Relaxed crystal structures

KNb6Se8 (P-3), relaxed in r2SCAN:
{"group": "P-3", "cell": {"a": 10.151, "c": 3.509}, "sites": [["K", "1a", 0, 0, 0], ["Nb", "6g", 0.1042, 0.4876, 0.2489], ["Se", "2d", "1/3", "2/3", 0.7495], ["Se", "6g", 0.0599, 0.7184, 0.2526]]}

KTh2Se6 (Immm), relaxed in r2SCAN:
{"group": "Immm", "cell": {"a": 4.235, "b": 5.581, "c": 22.152}, "sites": [["K", "2a", 0, 0, 0], ["Th", "4j", 0, 0.5, 0.1771], ["Se", "4i", 0, 0, 0.2283], ["Se", "8l", 0.5, 0.2551, 0.1027]]}

K2W3Mo3Se6 (P-6), relaxed in r2SCAN:
{"group": "P-6", "cell": {"a": 9.217, "c": 4.483}, "sites": [["K", "1c", "1/3", "2/3", 0], ["K", "1f", "2/3", "1/3", 0.5], ["Mo", "3j", 0.0316, 0.1798, 0], ["W", "3k", 0.9689, 0.8224, 0.5], ["Se", "3j", 0.3588, 0.2951, 0], ["Se", "3k", 0.6399, 0.7037, 0.5]]}

KTh2AsSe3 (Cc), relaxed in r2SCAN:
{"group": "Cc", "cell": {"a": 9.025, "b": 12.87, "c": 7.8, "beta": 124.88}, "sites": [["K", "4a", 0.75, 0.8755, 0.25], ["Th", "4a", 0.9394, 0.1735, 0.3696], ["Th", "4a", 0.31, 0.0668, 0.1292], ["As", "4a", 0.0225, 0.9982, 0.1673], ["Se", "4a", 0.114, 0.7503, 0.3398], ["Se", "4a", 0.5577, 0.0789, 0.9944], ["Se", "4a", 0.317, 0.1724, 0.5055]]}

KLa5Bi2Se6 (C2), relaxed in r2SCAN:
{"group": "C2", "cell": {"a": 13.723, "b": 9.533, "c": 9.67, "beta": 138.8}, "sites": [["La", "2a", 0, 0.385, 0], ["K", "2b", 0, 0.6238, 0.5], ["La", "4c", 0.7517, 0.2411, 0.3594], ["La", "4c", 0.1376, -0.0159, 0.8707], ["Bi", "4c", 0.8513, 0.0717, 0.7836], ["Se", "4c", 0.6759, 0.4358, 0.6009], ["Se", "4c", 0.074, 0.3073, 0.7607], ["Se", "4c", 0.9328, 0.6697, 0.1034]]}

KLa4BiSe8 (I-4), relaxed in r2SCAN:
{"group": "I-4", "cell": {"a": 9.186, "c": 9.112}, "sites": [["K", "2a", 0, 0, 0], ["Bi", "2c", 0, 0.5, 0.25], ["La", "8g", 0.6378, 0.2433, 0.1242], ["Se", "8g", 0.0657, 0.8144, 0.3082], ["Se", "8g", 0.0811, 0.6683, 0.9435]]}

KNaMo6Se6 (P-6), relaxed in r2SCAN:
{"group": "P-6", "cell": {"a": 8.996, "c": 4.487}, "sites": [["K", "1c", "1/3", "2/3", 0], ["Na", "1f", "2/3", "1/3", 0.5], ["Mo", "3j", 0.0368, 0.1842, 0], ["Mo", "3k", 0.9635, 0.8156, 0.5], ["Se", "3j", 0.3704, 0.2936, 0], ["Se", "3k", 0.6329, 0.7035, 0.5]]}

K2Nb3Tc3Se6 (P-6), relaxed in r2SCAN:
{"group": "P-6", "cell": {"a": 9.195, "c": 4.53}, "sites": [["K", "1c", "1/3", "2/3", 0], ["K", "1f", "2/3", "1/3", 0.5], ["Tc", "3j", 0.0322, 0.1791, 0], ["Nb", "3k", 0.9676, 0.8142, 0.5], ["Se", "3j", 0.3512, 0.2863, 0], ["Se", "3k", 0.6341, 0.697, 0.5]]}

K2Cr3Mo3Se6 (P-6), relaxed in r2SCAN:
{"group": "P-6", "cell": {"a": 9.098, "c": 4.349}, "sites": [["K", "1c", "1/3", "2/3", 0], ["K", "1f", "2/3", "1/3", 0.5], ["Mo", "3j", 0.03, 0.1764, 0], ["Cr", "3k", 0.9703, 0.8273, 0.5], ["Se", "3j", 0.3563, 0.2955, 0], ["Se", "3k", 0.653, 0.7133, 0.5]]}

K2W3Mo3Se6 (Pm), relaxed in r2SCAN:
{"group": "Pm", "cell": {"a": 9.21, "b": 4.484, "c": 9.216, "beta": 119.91}, "sites": [["K", "1a", 0, 0, 0], ["K", "1b", 0.3305, 0.5, 0.6664], ["W", "1a", 0.6952, 0, 0.5109], ["W", "1a", 0.8114, 0, 0.3032], ["W", "1b", 0.6325, 0.5, 0.1561], ["Mo", "1a", 0.4844, 0, 0.186], ["Mo", "1b", 0.5152, 0.5, 0.3643], ["Mo", "1b", 0.8443, 0.5, 0.4819], ["Se", "1a", 0.0242, 0, 0.6298], ["Se", "1a", 0.3696, 0, 0.3996], ["Se", "1a", 0.6028, 0, 0.9751], ["Se", "1b", 0.3057, 0.5, 0.0372], ["Se", "1b", 0.7271, 0.5, 0.6916], ["Se", "1b", 0.9585, 0.5, 0.2674]]}

K2W3Mo3Se6 (P321), relaxed in r2SCAN:
{"group": "P321", "cell": {"a": 9.433, "c": 4.486}, "sites": [["K", "2d", "1/3", "2/3", 0.2465], ["Mo", "3e", 0.8376, 0, 0], ["W", "3f", 0.1605, 0, 0.5], ["Se", "3e", 0.3239, 0, 0], ["Se", "3f", 0.6748, 0, 0.5]]}
